Relaxed crystal structures

GeV2F12 (P21), relaxed in r2SCAN+U+rVV10:
{"group": "P2_1", "cell": {"a": 4.821, "b": 17.674, "c": 4.853, "beta": 120.38}, "sites": [["Ge", "2a", 0.1795, 0, -0.0002], ["V", "2a", 0.8457, 0.1375, 0.3313], ["V", "2a", 0.5081, 0.8624, 0.6677], ["F", "2a", 0.5104, 0.0579, 0.047], ["F", "2a", 0.148, 0.059, 0.2837], ["F", "2a", 0.8914, 0.0573, 0.671], ["F", "2a", 0.8492, 0.9432, 0.958], ["F", "2a", 0.2234, 0.9434, 0.7144], ["F", "2a", 0.4618, 0.9401, 0.3163], ["F", "2a", 0.1639, 0.1786, 0.6533], ["F", "2a", 0.5357, 0.1846, 0.347], ["F", "2a", 0.8025, 0.1789, -0.0054], ["F", "2a", 0.1628, 0.8227, 0.3715], ["F", "2a", 0.83, 0.8203, 0.6754], ["F", "2a", 0.519, 0.8168, 0.9908]]}

VF4 (C2/c), relaxed in r2SCAN+U+rVV10:
{"group": "C2/c", "cell": {"a": 18.883, "b": 10.864, "c": 10.254, "beta": 95.71}, "sites": [["V", "4a", 0, 0, 0], ["V", "4c", 0.25, 0.25, 0], ["V", "8f", 0.8747, 0.375, -0.0023], ["V", "8f", 0.0612, 0.3153, -0.008], ["V", "8f", 0.8119, 0.0651, -0.0047], ["F", "8f", 0.034, 0.1594, 0.0611], ["F", "8f", 0.9099, 0.528, 0.0743], ["F", "8f", 0.7839, 0.9092, 0.0624], ["F", "8f", 0.6604, 0.279, 0.0756], ["F", "8f", 0.1582, 0.2827, 0.0608], ["F", "8f", 0.0363, 0.6537, 0.0751], ["F", "8f", 0.9089, 0.031, 0.0649], ["F", "8f", 0.786, 0.4045, 0.0709], ["F", "8f", 0.0443, 0.3896, 0.1344], ["F", "8f", 0.9239, 0.7523, 0.1553], ["F", "8f", 0.7961, 0.1413, 0.1369], ["F", "8f", 0.673, 0.5019, 0.1521], ["F", "8f", 0.033, 0.9349, 0.1468], ["F", "8f", 0.9073, 0.2964, 0.1374], ["F", "8f", 0.7794, 0.6866, 0.1498], ["F", "8f", 0.6573, 0.0482, 0.1436]]}

CdV2F12 (P21), relaxed in r2SCAN+U+rVV10:
{"group": "P2_1", "cell": {"a": 4.91, "b": 18.427, "c": 4.898, "beta": 120.11}, "sites": [["Cd", "2a", 0.178, 0, 0.0019], ["V", "2a", 0.8419, 0.1365, 0.3321], ["V", "2a", 0.5117, 0.8635, 0.6689], ["F", "2a", 0.556, 0.0716, 0.0346], ["F", "2a", 0.141, 0.0731, 0.3422], ["F", "2a", 0.8358, 0.072, 0.6218], ["F", "2a", 0.8008, 0.9277, 0.9668], ["F", "2a", 0.2149, 0.9281, 0.6585], ["F", "2a", 0.5213, 0.9277, 0.3804], ["F", "2a", 0.1345, 0.1853, 0.6358], ["F", "2a", 0.5338, 0.1827, 0.3241], ["F", "2a", 0.8444, 0.1848, 0.0342], ["F", "2a", 0.2142, 0.8159, 0.3641], ["F", "2a", 0.8147, 0.8155, 0.6765], ["F", "2a", 0.5033, 0.8162, 0.9663]]}

LiVF6 (P21), relaxed in r2SCAN+U+rVV10:
{"group": "P2_1", "cell": {"a": 5.054, "b": 8.89, "c": 5.051, "beta": 120.33}, "sites": [["V", "2a", 0.1648, 0, -0.0031], ["Li", "2a", 0.8317, 0.0006, 0.3296], ["F", "2a", 0.4663, 0.1141, 0.0211], ["F", "2a", 0.1461, 0.1128, 0.2789], ["F", "2a", 0.8868, 0.1143, 0.6934], ["F", "2a", 0.4646, 0.8846, 0.2739], ["F", "2a", 0.8799, 0.8892, 0.0146], ["F", "2a", 0.1405, 0.8857, 0.6949]]}

BeV2F12 (P21), relaxed in r2SCAN+U+rVV10:
{"group": "P2_1", "cell": {"a": 4.691, "b": 17.189, "c": 4.691, "beta": 120.1}, "sites": [["Be", "2a", 0.1752, 0, -0.0071], ["V", "2a", 0.8419, 0.1259, 0.3336], ["V", "2a", 0.5079, 0.8742, 0.6648], ["F", "2a", 0.5043, 0.0579, 0.055], ["F", "2a", 0.1168, 0.0585, 0.2753], ["F", "2a", 0.8995, 0.0579, 0.6707], ["F", "2a", 0.8426, 0.9418, 0.9426], ["F", "2a", 0.2286, 0.942, 0.7237], ["F", "2a", 0.4481, 0.9421, 0.3296], ["F", "2a", 0.1587, 0.1789, 0.6338], ["F", "2a", 0.5406, 0.1776, 0.3557], ["F", "2a", 0.8179, 0.1798, 0.0158], ["F", "2a", 0.1859, 0.8218, 0.3661], ["F", "2a", 0.8047, 0.8211, 0.6433], ["F", "2a", 0.5279, 0.8213, 0.9836]]}

MgV2F12 (P-3), relaxed in r2SCAN+U+rVV10:
{"group": "P-3", "cell": {"a": 4.834, "c": 8.861}, "sites": [["Mg", "1a", 0, 0, 0], ["V", "2d", "1/3", "2/3", 0.7364], ["F", "6g", 0.3545, 0.0506, 0.1309], ["F", "6g", 0.9752, 0.6307, 0.364]]}
